Relaxed structures from a DFT study of C on Al's site next to a vacancy of Al in Al2O3 (R-3c)

They can include metastable forms, forms that only their symmetry keeps from distorting, and reference structures, such as a clean host or a free molecule. Many lattices were held, and may come from another functional. Learned potentials proposed many of the starting structures, and made any amorphous part.

A supercell with the defect (30 Al, 1 C and 48 O atoms, charge -3, net moment 1 μB), relaxed in HSE06:
79
Lattice="4.7596 8.2438 0 9.5191 0 0 4.7596 -2.7479 -8.6642" pbc="T T T"
Al 14.28 5.496 -8.614
Al 9.524 0.037 -8.392
Al 14.279 0 -8.41
Al 11.866 4.107 -8.393
Al 16.69 4.1 -8.392
O 10.453 -1.385 -7.678
O 14.993 4.006 -7.677
O 12.632 5.624 -7.678
O 5.686 -1.368 -7.623
O 7.887 -0.089 -7.599
O 12.63 -0.118 -7.621
O 10.273 1.5 -7.576
O 15 1.488 -7.621
O 8.06 2.72 -7.577
O 12.793 2.753 -7.599
O 10.225 4.026 -7.576
O 17.397 5.582 -7.598
Al 7.095 1.333 -6.727
Al 11.958 1.356 -6.726
Al 9.508 5.555 -6.727
Al 11.829 -1.494 -6.213
Al 7.282 -1.376 -6.213
Al 9.52 2.748 -6.233
Al 14.211 2.87 -6.213
O 3.951 -1.63 -5.477
O 6.578 0.111 -5.478
O 13.274 1.518 -5.477
O 11.188 0.095 -5.435
O 8.652 1.4 -5.389
O 6.39 2.629 -5.435
O 11.122 2.669 -5.39
O 8.788 4.174 -5.39
O 10.985 5.518 -5.435
O 8.802 -1.402 -5.29
O 13.474 4.198 -5.29
O 15.808 5.446 -5.289
Al 9.562 0.018 -4.56
Al 7.136 4.077 -4.56
Al 11.864 4.149 -4.56
Al 14.28 5.495 -4.276
Al 7.099 1.278 -4.184
Al 12.003 1.386 -4.183
Al 9.458 5.578 -4.183
C 4.76 0 -3.555
O 10.298 1.263 -3.26
O 7.844 2.818 -3.26
O 10.416 4.165 -3.261
O 3.421 0.029 -3.233
O 8.032 0.028 -3.167
O 5.454 1.146 -3.233
O 12.618 2.822 -3.167
O 5.671 4.064 -3.22
O 7.908 5.396 -3.166
O 12.584 5.424 -3.219
O 15.064 7.002 -3.22
O 10.164 7.07 -3.232
Al 9.52 2.748 -2.437
Al 4.748 2.662 -2.347
Al 7.22 6.903 -2.347
Al 11.831 6.923 -2.347
Al 7.112 4.124 -1.95
Al 9.533 -0.025 -1.95
Al 11.915 4.146 -1.95
O 1.656 -0.101 -1.106
O 8.815 1.479 -1.098
O 6.227 2.74 -1.105
O 10.972 2.773 -1.097
O 4.038 4.015 -1.065
O 8.773 3.992 -1.098
O 6.405 5.609 -1.066
O 11.159 5.605 -1.105
O 13.36 6.863 -1.064
O 6.401 -0.124 -0.952
O 4.047 1.482 -0.952
O 8.594 6.886 -0.951
Al 2.34 1.403 -0.227
Al 7.185 1.395 -0.227
Al 9.515 5.447 -0.226
Al 4.761 5.496 -0.235

A supercell with the defect (30 Al, 1 C and 48 O atoms, charge -3, net moment 1 μB), relaxed in PBEsol:
79
Lattice="4.7596 8.2438 0 9.5191 0 0 4.7596 -2.7479 -8.6642" pbc="T T T"
Al 14.28 5.496 -8.614
Al 9.527 0.037 -8.391
Al 14.279 0 -8.403
Al 11.864 4.109 -8.391
Al 16.688 4.098 -8.39
O 10.451 -1.387 -7.67
O 14.992 4.009 -7.669
O 12.634 5.624 -7.67
O 5.69 -1.37 -7.617
O 7.885 -0.09 -7.601
O 12.627 -0.121 -7.615
O 10.275 1.503 -7.576
O 14.999 1.493 -7.615
O 8.062 2.717 -7.576
O 12.795 2.751 -7.601
O 10.222 4.026 -7.576
O 17.398 5.585 -7.6
Al 7.097 1.332 -6.723
Al 11.958 1.358 -6.722
Al 9.506 5.555 -6.723
Al 11.828 -1.487 -6.215
Al 7.277 -1.38 -6.215
Al 9.52 2.747 -6.237
Al 14.218 2.868 -6.215
O 3.953 -1.614 -5.471
O 6.562 0.105 -5.472
O 13.287 1.508 -5.471
O 11.185 0.099 -5.434
O 8.647 1.4 -5.391
O 6.394 2.63 -5.434
O 11.125 2.664 -5.392
O 8.791 4.178 -5.392
O 10.984 5.514 -5.434
O 8.803 -1.405 -5.298
O 13.476 4.2 -5.297
O 15.805 5.448 -5.296
Al 9.556 0.016 -4.56
Al 7.138 4.082 -4.561
Al 11.868 4.145 -4.561
Al 14.281 5.495 -4.271
Al 7.096 1.282 -4.181
Al 12.001 1.382 -4.18
Al 9.464 5.579 -4.18
C 4.76 0 -3.567
O 10.301 1.262 -3.257
O 7.841 2.816 -3.258
O 10.416 4.168 -3.259
O 3.417 0.03 -3.229
O 8.037 0.031 -3.168
O 5.457 1.148 -3.229
O 12.613 2.825 -3.168
O 5.667 4.066 -3.222
O 7.909 5.39 -3.167
O 12.588 5.426 -3.221
O 15.063 6.997 -3.221
O 10.164 7.067 -3.228
Al 9.52 2.748 -2.436
Al 4.747 2.661 -2.35
Al 7.222 6.902 -2.35
Al 11.83 6.925 -2.35
Al 9.534 -0.025 -1.947
Al 7.112 4.123 -1.948
Al 11.914 4.147 -1.947
O 1.657 -0.103 -1.102
O 8.818 1.479 -1.096
O 6.225 2.74 -1.101
O 10.97 2.776 -1.095
O 4.039 4.012 -1.067
O 8.773 3.989 -1.095
O 6.406 5.611 -1.068
O 11.16 5.606 -1.102
O 13.358 6.864 -1.066
O 6.397 -0.123 -0.961
O 4.049 1.477 -0.961
O 8.597 6.889 -0.96
Al 2.342 1.405 -0.229
Al 7.185 1.392 -0.229
Al 9.513 5.448 -0.229
Al 4.761 5.496 -0.238

A supercell with the defect (30 Al, 1 C and 48 O atoms, charge -3, net moment 1 μB), relaxed in RPBE:
79
Lattice="4.7596 8.2438 0 9.5191 0 0 4.7596 -2.7479 -8.6642" pbc="T T T"
Al 14.28 5.496 -8.611
Al 9.527 0.036 -8.389
Al 14.279 0 -8.404
Al 11.865 4.11 -8.39
Al 16.687 4.098 -8.389
O 10.446 -1.387 -7.661
O 14.995 4.014 -7.66
O 12.637 5.619 -7.66
O 5.687 -1.369 -7.616
O 7.887 -0.087 -7.6
O 12.629 -0.118 -7.615
O 10.278 1.498 -7.575
O 15 1.489 -7.614
O 8.057 2.716 -7.575
O 12.791 2.751 -7.6
O 10.224 4.031 -7.575
O 17.4 5.581 -7.599
Al 7.094 1.33 -6.721
Al 11.96 1.357 -6.721
Al 9.506 5.557 -6.722
Al 11.829 -1.488 -6.213
Al 7.276 -1.38 -6.213
Al 9.52 2.747 -6.237
Al 14.217 2.867 -6.214
O 3.956 -1.602 -5.47
O 6.55 0.102 -5.47
O 13.296 1.499 -5.469
O 11.185 0.094 -5.432
O 8.649 1.398 -5.391
O 6.39 2.632 -5.432
O 11.125 2.666 -5.392
O 8.788 4.177 -5.392
O 10.987 5.517 -5.432
O 8.806 -1.404 -5.306
O 13.473 4.203 -5.305
O 15.805 5.444 -5.304
Al 9.557 0.016 -4.561
Al 7.136 4.082 -4.562
Al 11.868 4.145 -4.561
Al 14.28 5.495 -4.275
Al 7.094 1.281 -4.181
Al 12.004 1.381 -4.181
Al 9.463 5.582 -4.181
C 4.76 0 -3.569
O 10.305 1.265 -3.258
O 7.842 2.812 -3.258
O 10.412 4.169 -3.259
O 3.412 0.03 -3.226
O 8.033 0.029 -3.171
O 5.46 1.153 -3.226
O 12.616 2.822 -3.17
O 5.661 4.068 -3.222
O 7.909 5.394 -3.17
O 12.592 5.43 -3.222
O 15.065 6.991 -3.222
O 10.167 7.062 -3.225
Al 9.52 2.748 -2.438
Al 4.747 2.663 -2.35
Al 7.221 6.901 -2.35
Al 11.832 6.925 -2.35
Al 9.534 -0.025 -1.948
Al 7.111 4.122 -1.949
Al 11.915 4.147 -1.948
O 1.656 -0.099 -1.102
O 8.816 1.475 -1.097
O 6.229 2.739 -1.101
O 10.975 2.776 -1.096
O 4.036 4.016 -1.067
O 8.77 3.993 -1.096
O 6.404 5.607 -1.067
O 11.157 5.603 -1.102
O 13.362 6.864 -1.066
O 6.394 -0.118 -0.965
O 4.046 1.473 -0.966
O 8.603 6.889 -0.965
Al 2.343 1.404 -0.228
Al 7.185 1.392 -0.228
Al 9.513 5.449 -0.228
Al 4.761 5.496 -0.237

A supercell with the defect (30 Al, 1 C and 48 O atoms, charge -3, net moment 1 μB), relaxed in r2SCAN:
79
Lattice="4.7596 8.2438 0 9.5191 0 0 4.7596 -2.7479 -8.6642" pbc="T T T"
Al 14.28 5.496 -8.614
Al 9.524 0.038 -8.393
Al 14.279 0 -8.409
Al 11.866 4.107 -8.393
Al 16.69 4.1 -8.393
O 10.453 -1.385 -7.676
O 14.994 4.007 -7.677
O 12.633 5.622 -7.676
O 5.686 -1.369 -7.621
O 7.886 -0.089 -7.599
O 12.63 -0.117 -7.621
O 10.274 1.499 -7.575
O 15.003 1.487 -7.621
O 8.061 2.72 -7.576
O 12.794 2.752 -7.599
O 10.225 4.026 -7.576
O 17.399 5.582 -7.599
Al 7.096 1.334 -6.724
Al 11.958 1.356 -6.723
Al 9.507 5.555 -6.724
Al 11.828 -1.491 -6.215
Al 7.279 -1.377 -6.215
Al 9.52 2.748 -6.235
Al 14.214 2.87 -6.215
O 3.95 -1.624 -5.475
O 6.573 0.11 -5.475
O 13.279 1.515 -5.475
O 11.186 0.096 -5.435
O 8.651 1.4 -5.39
O 6.391 2.632 -5.435
O 11.122 2.669 -5.39
O 8.787 4.175 -5.39
O 10.984 5.516 -5.435
O 8.799 -1.401 -5.292
O 13.474 4.198 -5.292
O 15.807 5.448 -5.292
Al 9.56 0.017 -4.559
Al 7.135 4.079 -4.56
Al 11.865 4.149 -4.559
Al 14.28 5.496 -4.276
Al 7.099 1.281 -4.183
Al 12.001 1.386 -4.182
Al 9.459 5.578 -4.183
C 4.761 0 -3.566
O 10.298 1.263 -3.259
O 7.845 2.817 -3.26
O 10.417 4.165 -3.26
O 3.415 0.029 -3.231
O 8.035 0.029 -3.168
O 5.458 1.152 -3.231
O 12.618 2.822 -3.167
O 5.67 4.066 -3.22
O 7.908 5.395 -3.167
O 12.586 5.423 -3.22
O 15.064 6.999 -3.22
O 10.168 7.064 -3.231
Al 9.52 2.748 -2.435
Al 4.748 2.662 -2.346
Al 7.221 6.902 -2.346
Al 11.831 6.924 -2.346
Al 9.533 -0.024 -1.95
Al 7.113 4.124 -1.951
Al 11.915 4.145 -1.95
O 1.655 -0.1 -1.104
O 8.815 1.479 -1.097
O 6.226 2.74 -1.104
O 10.971 2.773 -1.097
O 4.036 4.016 -1.065
O 8.773 3.993 -1.097
O 6.405 5.609 -1.065
O 11.16 5.605 -1.104
O 13.36 6.863 -1.065
O 6.4 -0.122 -0.954
O 4.047 1.481 -0.954
O 8.594 6.886 -0.953
Al 2.341 1.403 -0.226
Al 7.185 1.395 -0.226
Al 9.515 5.447 -0.226
Al 4.761 5.496 -0.234
